Relaxed surfaces of RuPtMg2In2 (P42/nnm)

Miller indices refer to the conventional cell with roughly a = 6.5 Å, c = 6.0 Å. A slab's termination, or an adsorbate's site, needn't be the most stable one. Unless it was free, the lattice is the bulk crystal's, which may come from another functional.

A (110) slab (12 In, 12 Mg, 6 Pt and 6 Ru atoms), relaxed in r2SCAN:
36
Lattice="5.9364 0 0 0 9.1474 0 0 0 28.141" pbc="T T F"
Mg 1.566 0 7.242
In 4.509 0 7.239
Ru 0.064 0 9.441
Pt 2.931 0 9.486
Mg 4.45 2.287 9.471
In 1.465 2.37 9.465
In 1.465 6.777 9.465
Mg 4.45 6.861 9.471
Pt 5.826 4.574 9.598
Ru 2.979 4.574 9.657
In 4.478 0 11.726
Mg 1.5 0 11.805
Mg 1.449 4.574 11.763
In 4.434 4.574 11.842
Ru 3.03 0 14.071
Pt 5.881 0 14.071
In 1.483 2.249 14.071
Mg 4.455 2.32 14.071
Ru 0.043 4.574 14.071
Pt 2.896 4.574 14.071
Mg 4.455 6.828 14.071
In 1.483 6.898 14.071
Mg 1.5 0 16.336
In 4.434 4.574 16.299
In 4.478 0 16.415
Mg 1.449 4.574 16.378
Ru 2.979 4.574 18.484
Pt 5.826 4.574 18.543
Ru 0.064 0 18.7
Pt 2.931 0 18.655
Mg 4.45 2.287 18.67
In 1.465 2.37 18.676
In 1.465 6.777 18.676
Mg 4.45 6.861 18.67
Mg 1.566 0 20.9
In 4.509 0 20.902

A (110) slab (12 In, 12 Mg, 6 Pt and 6 Ru atoms), relaxed in r2SCAN with the first 12 atoms held:
36
Lattice="5.9364 0 0 0 9.1474 0 0 0 25.8542" pbc="T T F"
Mg 1.484 0 11.784
In 4.452 0 11.784
Mg 1.484 4.574 11.784
In 4.452 4.574 11.784
Ru 0 0 14.071
Pt 2.968 0 14.071
In 1.484 2.287 14.071
Mg 4.452 2.287 14.071
Pt 0 4.574 14.071
Ru 2.968 4.574 14.071
In 1.484 6.861 14.071
Mg 4.452 6.861 14.071
In 4.395 0 7.235
In 4.51 4.574 7.235
Mg 1.403 0 7.275
Mg 1.565 4.574 7.275
Ru 2.936 0 9.482
Pt 5.92 0 9.512
In 1.484 2.287 9.546
Mg 4.452 2.287 9.531
Ru 0.033 4.574 9.482
Pt 2.984 4.574 9.512
In 1.484 6.861 9.546
Mg 4.452 6.861 9.531
Mg 1.465 0 16.369
In 4.443 0 16.358
Mg 1.503 4.574 16.369
In 4.462 4.574 16.358
Ru 2.959 0 18.54
Ru 0.009 4.574 18.54
Pt 5.896 0 18.569
Pt 3.008 4.574 18.569
In 1.484 2.287 18.707
In 1.484 6.861 18.707
Mg 4.452 2.287 18.824
Mg 4.452 6.861 18.824

A (101) slab (12 In, 12 Mg, 6 Pt and 6 Ru atoms), relaxed in r2SCAN with the first 12 atoms held:
36
Lattice="6.4682 0 0 0 8.7794 0 0 0 25.354" pbc="T T F"
Pt 3.234 1.631 11.584
Mg 1.617 3.826 11.584
In 4.851 3.826 11.584
Pt 0 6.021 11.584
Mg 1.617 8.216 11.584
In 4.851 8.216 11.584
In 1.617 1.444 13.77
Mg 4.851 1.444 13.77
Ru 3.234 3.638 13.77
In 1.617 5.833 13.77
Mg 4.851 5.833 13.77
Ru 0 8.028 13.77
Mg 1.665 4.197 7.178
In 4.841 4.22 7.212
Mg 1.569 8.586 7.178
In 4.861 8.61 7.212
Pt 6.411 1.973 7.371
Pt 3.292 6.362 7.371
Ru 0.023 3.985 9.346
Ru 3.212 8.375 9.346
In 1.653 1.796 9.41
In 1.581 6.185 9.41
Mg 4.838 1.789 9.46
Mg 4.864 6.178 9.46
Mg 1.655 3.487 15.936
In 4.837 3.486 15.926
Mg 1.579 7.877 15.936
In 4.866 7.876 15.926
Pt 0.015 1.291 16.012
Pt 3.219 5.68 16.012
Ru 0.059 3.27 17.965
Ru 3.175 7.659 17.965
In 1.698 1.117 18.247
Mg 4.838 1.088 18.194
In 1.536 5.506 18.247
Mg 4.865 5.478 18.194

A (210) slab (32 In, 32 Mg, 16 Pt and 16 Ru atoms), relaxed in r2SCAN:
96
Lattice="5.9364 0 0 0 28.9265 0 0 0 25.9906" pbc="T T F"
Ru 2.974 27.55 7.331
Pt 0.039 27.573 7.379
Mg 4.501 0.724 7.827
In 1.547 0.775 7.899
Mg 1.52 7.969 7.959
In 4.516 8.065 7.978
Mg 1.283 22.474 7.955
In 4.278 22.491 7.98
In 1.248 15.267 8.067
Mg 4.22 15.009 8.155
Ru 0.032 2.85 8.743
Pt 3.119 2.865 8.676
Pt 2.948 17.247 8.778
Ru 5.696 17.26 8.824
In 1.579 4.997 9.266
Mg 4.526 5.072 9.272
In 1.357 19.391 9.263
Mg 4.294 19.531 9.306
Mg 1.461 26.743 9.38
In 4.439 26.737 9.355
In 4.751 12.317 9.465
Mg 1.758 12.574 9.501
Ru 3.047 7.243 10.041
Ru 2.779 21.672 10.03
Pt 0.126 7.204 10.065
Pt 5.86 21.63 10.051
Mg 1.541 2.157 10.733
In 4.493 2.128 10.793
In 1.607 9.428 10.816
Mg 4.582 9.381 10.893
Mg 1.414 16.664 10.868
Mg 4.357 23.793 10.859
In 1.367 23.86 10.871
In 4.367 16.641 10.97
Pt 2.953 25.986 11.548
Ru 0.164 11.573 11.59
Pt 3.117 11.584 11.564
Ru 5.834 25.998 11.576
Mg 1.615 6.506 12.228
In 4.571 6.466 12.209
Mg 1.383 20.916 12.247
In 4.337 20.945 12.185
In 1.452 28.158 12.197
Mg 4.417 28.205 12.218
Mg 4.524 13.767 12.34
In 1.566 13.735 12.392
Pt 0.048 1.432 12.932
Ru 2.928 1.427 12.909
Pt 0.048 15.924 13.059
Ru 2.928 15.929 13.081
In 1.566 3.621 13.599
Mg 4.524 3.589 13.651
Mg 1.383 25.366 13.743
Mg 1.615 10.85 13.763
In 4.571 10.89 13.782
In 1.452 18.125 13.793
Mg 4.417 18.077 13.773
In 4.337 25.337 13.805
Ru 0.164 5.783 14.401
Pt 3.117 5.772 14.427
Pt 2.953 20.296 14.443
Ru 5.834 20.284 14.415
In 4.367 0.715 15.021
Mg 1.414 0.692 15.123
Mg 4.582 7.975 15.098
In 1.367 22.423 15.119
Mg 4.357 22.49 15.132
In 1.607 7.927 15.175
In 4.493 15.228 15.198
Mg 1.541 15.199 15.258
Ru 3.047 10.112 15.949
Pt 0.126 10.152 15.926
Pt 5.86 24.652 15.94
Ru 2.779 24.61 15.961
Mg 1.758 4.782 16.489
In 4.751 5.039 16.525
Mg 1.461 19.539 16.61
In 4.439 19.546 16.636
Mg 4.526 12.284 16.718
In 1.579 12.359 16.724
Mg 4.294 26.752 16.685
In 1.357 26.892 16.727
Pt 2.948 0.109 17.212
Ru 5.696 0.096 17.167
Ru 0.032 14.506 17.248
Pt 3.119 14.491 17.315
Mg 4.22 2.347 17.836
In 1.248 2.089 17.924
In 4.516 9.291 18.012
Mg 1.52 9.387 18.032
Mg 1.283 23.808 18.035
In 4.278 23.791 18.011
In 1.547 16.581 18.091
Mg 4.501 16.632 18.163
Pt 0.039 18.71 18.611
Ru 2.974 18.732 18.66

A (100) slab (16 In, 16 Mg, 8 Pt and 8 Ru atoms), relaxed in r2SCAN:
48
Lattice="5.9364 0 0 0 12.9363 0 0 0 27.3563" pbc="T T F"
Ru 0 0 7.348
Pt 2.968 0 7.389
In 1.434 1.616 8.821
Mg 4.4 1.659 8.765
Mg 1.536 11.277 8.765
In 4.503 11.32 8.821
In 4.193 4.934 8.936
In 1.743 8.003 8.936
Mg 1.263 5.054 8.951
Mg 4.674 7.883 8.951
Ru 2.833 3.275 10.426
Pt 5.852 3.302 10.396
Pt 0.084 9.634 10.396
Ru 3.104 9.661 10.426
Mg 1.428 1.626 12.03
In 4.397 1.629 11.978
In 1.539 11.307 11.978
Mg 4.508 11.31 12.03
Mg 4.401 4.834 12.138
In 1.427 4.86 12.124
Mg 1.535 8.103 12.138
In 4.51 8.076 12.124
Ru 0 0 13.612
Pt 2.968 0 13.622
Ru 0 6.468 13.744
Pt 2.968 6.468 13.734
In 1.427 1.608 15.232
Mg 4.401 1.634 15.219
Mg 1.535 11.302 15.219
In 4.51 11.329 15.232
Mg 1.428 4.842 15.327
Mg 4.508 8.095 15.327
In 4.397 4.839 15.379
In 1.539 8.097 15.379
Ru 2.833 3.193 16.93
Ru 3.104 9.743 16.93
Pt 5.852 3.166 16.96
Pt 0.084 9.77 16.96
Mg 1.263 1.414 18.405
In 4.193 1.534 18.421
In 1.743 11.402 18.421
Mg 4.674 11.522 18.405
In 1.434 4.852 18.535
In 4.503 8.084 18.535
Mg 4.4 4.809 18.592
Mg 1.536 8.127 18.592
Ru 0 6.468 20.008
Pt 2.968 6.468 19.967
